Relaxed structures from a DFT study of Zr on Ru's site at the basal ⟨a⟩ edge dislocation in Ru (P63/mmc)

They can include metastable forms and reference structures, such as a clean host or a free molecule. Learned potentials proposed many of the starting structures, and made any amorphous part.

The defect in the perfect supercell (Ru255Zr), relaxed in PBEsol with the first 18 atoms held:
256
Lattice="21.528 0 0 10.764 16.9908 0 0 0 9.3219" pbc="T T T"
Ru 9.419 6.372 0.775
Ru 12.11 6.372 0.775
Ru 20.183 10.619 0.775
Ru 22.874 10.619 0.775
Ru 10.764 0 1.555
Ru 10.764 4.248 1.555
Ru 21.528 12.743 1.555
Ru 10.764 2.124 3.106
Ru 21.528 14.867 3.106
Ru 9.419 6.372 5.436
Ru 12.11 6.372 5.436
Ru 20.183 10.619 5.436
Ru 22.874 10.619 5.436
Ru 10.764 0 6.216
Ru 10.764 4.248 6.216
Ru 21.528 12.743 6.216
Ru 10.764 2.124 7.767
Ru 21.528 14.867 7.767
Ru 4.047 2.133 0.774
Ru 6.736 2.125 0.774
Ru 9.419 2.124 0.775
Ru 12.108 2.124 0.776
Ru 14.791 2.125 0.775
Ru 17.481 2.134 0.776
Ru 20.151 2.18 0.762
Ru 22.905 2.18 0.76
Ru 4.041 6.378 0.774
Ru 6.729 6.372 0.774
Ru 14.799 6.372 0.775
Ru 17.487 6.377 0.774
Ru 20.181 6.376 0.776
Ru 22.875 6.376 0.776
Ru 6.723 10.613 0.774
Ru 9.417 10.616 0.775
Ru 12.111 10.615 0.775
Ru 14.805 10.613 0.775
Ru 17.493 10.619 0.775
Ru 25.563 10.619 0.775
Ru 9.388 14.812 0.76
Ru 12.14 14.812 0.761
Ru 14.811 14.857 0.775
Ru 17.5 14.866 0.774
Ru 20.183 14.867 0.776
Ru 22.872 14.867 0.775
Ru 25.555 14.866 0.775
Ru 28.245 14.858 0.775
Zr -0.001 0 1.556
Ru 2.75 -0.001 1.562
Ru 5.395 0 1.55
Ru 8.077 0 1.555
Ru 13.453 0 1.554
Ru 16.133 0 1.552
Ru 18.779 0 1.562
Ru 8.076 4.247 1.555
Ru 13.453 4.247 1.555
Ru 21.528 4.241 1.556
Ru 2.704 4.266 1.564
Ru 5.389 4.251 1.556
Ru 16.14 4.251 1.556
Ru 18.826 4.267 1.564
Ru 5.383 8.495 1.556
Ru 8.073 8.492 1.556
Ru 10.764 8.501 1.555
Ru 13.456 8.492 1.556
Ru 16.147 8.495 1.556
Ru 18.837 8.499 1.556
Ru 21.529 8.49 1.556
Ru 24.22 8.499 1.557
Ru 8.061 12.724 1.563
Ru 13.467 12.724 1.562
Ru 16.153 12.739 1.555
Ru 18.84 12.743 1.554
Ru 24.217 12.743 1.555
Ru 26.904 12.74 1.556
Ru 10.764 12.75 1.555
Ru 2.685 2.122 3.102
Ru 5.385 2.125 3.106
Ru 8.074 2.126 3.105
Ru 13.453 2.125 3.106
Ru 16.142 2.125 3.106
Ru 18.842 2.123 3.104
Ru 21.529 2.178 3.141
Ru 5.384 6.373 3.106
Ru 8.073 6.372 3.105
Ru 10.765 6.37 3.104
Ru 13.455 6.371 3.106
Ru 16.144 6.372 3.106
Ru 18.836 6.374 3.107
Ru 21.529 6.376 3.107
Ru 24.22 6.373 3.106
Ru 8.072 10.617 3.106
Ru 10.764 10.615 3.106
Ru 13.456 10.617 3.106
Ru 16.148 10.619 3.106
Ru 18.837 10.62 3.106
Ru 21.528 10.621 3.104
Ru 24.218 10.62 3.105
Ru 26.908 10.619 3.106
Ru 10.763 14.812 3.142
Ru 13.449 14.869 3.103
Ru 16.149 14.866 3.105
Ru 18.838 14.866 3.105
Ru 24.218 14.865 3.105
Ru 26.906 14.865 3.107
Ru 29.606 14.869 3.103
Ru 1.382 0 3.926
Ru 4.041 0 3.887
Ru 6.734 -0.001 3.887
Ru 9.42 0 3.885
Ru 12.109 -0.001 3.886
Ru 14.795 0 3.887
Ru 17.488 0 3.888
Ru 20.146 0 3.926
Ru 4.039 4.248 3.885
Ru 6.73 4.247 3.885
Ru 9.419 4.248 3.886
Ru 12.109 4.247 3.886
Ru 14.799 4.247 3.886
Ru 17.49 4.248 3.886
Ru 20.171 4.266 3.89
Ru 22.887 4.267 3.89
Ru 6.728 8.494 3.886
Ru 9.418 8.491 3.885
Ru 12.111 8.491 3.885
Ru 14.802 8.494 3.886
Ru 17.492 8.497 3.886
Ru 20.182 8.5 3.886
Ru 22.875 8.5 3.885
Ru 25.565 8.497 3.886
Ru 9.405 12.724 3.889
Ru 12.122 12.724 3.889
Ru 14.803 12.742 3.885
Ru 17.494 12.743 3.885
Ru 20.184 12.743 3.886
Ru 22.873 12.743 3.886
Ru 25.562 12.743 3.886
Ru 28.254 12.743 3.886
Ru 1.351 2.135 5.441
Ru 4.043 2.126 5.433
Ru 6.732 2.125 5.436
Ru 9.419 2.124 5.436
Ru 12.108 2.124 5.436
Ru 14.795 2.124 5.437
Ru 17.484 2.127 5.434
Ru 20.177 2.135 5.442
Ru 4.039 6.375 5.436
Ru 6.728 6.371 5.435
Ru 14.8 6.371 5.435
Ru 17.489 6.374 5.436
Ru 20.181 6.379 5.439
Ru 22.875 6.379 5.439
Ru 6.725 10.617 5.436
Ru 9.417 10.612 5.438
Ru 12.111 10.611 5.439
Ru 14.803 10.616 5.435
Ru 17.493 10.62 5.435
Ru 25.564 10.62 5.436
Ru 9.413 14.856 5.442
Ru 12.115 14.856 5.441
Ru 14.808 14.864 5.434
Ru 17.496 14.867 5.436
Ru 20.183 14.867 5.436
Ru 22.872 14.867 5.436
Ru 25.56 14.867 5.436
Ru 28.248 14.865 5.434
Ru 0 0 6.216
Ru 2.701 -0.001 6.221
Ru 5.394 0 6.216
Ru 8.077 0 6.216
Ru 13.452 0 6.216
Ru 16.135 0 6.216
Ru 18.827 0 6.221
Ru 5.385 4.249 6.217
Ru 8.075 4.248 6.216
Ru 13.453 4.248 6.216
Ru 16.143 4.249 6.217
Ru 2.697 4.254 6.216
Ru 18.831 4.253 6.216
Ru 21.528 4.253 6.218
Ru 5.382 8.495 6.217
Ru 8.073 8.493 6.216
Ru 10.764 8.49 6.217
Ru 13.457 8.493 6.216
Ru 16.147 8.496 6.216
Ru 18.837 8.498 6.216
Ru 21.529 8.5 6.217
Ru 24.221 8.497 6.216
Ru 8.068 12.737 6.216
Ru 10.764 12.738 6.218
Ru 13.461 12.737 6.216
Ru 16.149 12.742 6.216
Ru 18.84 12.743 6.216
Ru 24.217 12.742 6.216
Ru 26.907 12.742 6.217
Ru 2.698 2.135 7.766
Ru 5.385 2.126 7.766
Ru 8.075 2.125 7.765
Ru 13.452 2.124 7.765
Ru 16.143 2.126 7.767
Ru 18.829 2.135 7.767
Ru 21.529 2.122 7.779
Ru 5.384 6.373 7.766
Ru 8.074 6.37 7.766
Ru 10.764 6.371 7.766
Ru 13.454 6.37 7.766
Ru 16.145 6.373 7.766
Ru 18.833 6.379 7.765
Ru 21.529 6.376 7.768
Ru 24.223 6.379 7.765
Ru 8.069 10.612 7.765
Ru 10.764 10.615 7.767
Ru 13.458 10.612 7.765
Ru 16.148 10.618 7.766
Ru 18.838 10.621 7.766
Ru 21.528 10.62 7.767
Ru 24.218 10.621 7.766
Ru 26.909 10.617 7.766
Ru 10.764 14.869 7.779
Ru 13.462 14.856 7.767
Ru 16.149 14.865 7.766
Ru 18.839 14.866 7.764
Ru 24.217 14.867 7.766
Ru 26.908 14.866 7.766
Ru 29.593 14.856 7.767
Ru 1.371 0 8.502
Ru 4.039 0 8.546
Ru 6.734 0 8.545
Ru 9.419 0 8.546
Ru 12.109 0 8.547
Ru 14.795 0 8.546
Ru 17.489 0 8.546
Ru 20.157 0 8.502
Ru 6.729 4.249 8.547
Ru 9.42 4.248 8.546
Ru 12.109 4.248 8.547
Ru 14.8 4.249 8.547
Ru 4.041 4.254 8.546
Ru 17.488 4.254 8.547
Ru 20.185 4.267 8.535
Ru 22.873 4.267 8.534
Ru 6.728 8.492 8.546
Ru 9.419 8.491 8.546
Ru 12.11 8.491 8.546
Ru 14.802 8.493 8.547
Ru 17.491 8.498 8.547
Ru 20.183 8.5 8.546
Ru 22.874 8.5 8.546
Ru 25.566 8.499 8.547
Ru 9.419 12.723 8.534
Ru 12.108 12.724 8.534
Ru 14.805 12.737 8.547
Ru 17.493 12.742 8.546
Ru 20.184 12.743 8.547
Ru 22.873 12.743 8.547
Ru 25.564 12.742 8.547
Ru 28.252 12.737 8.546
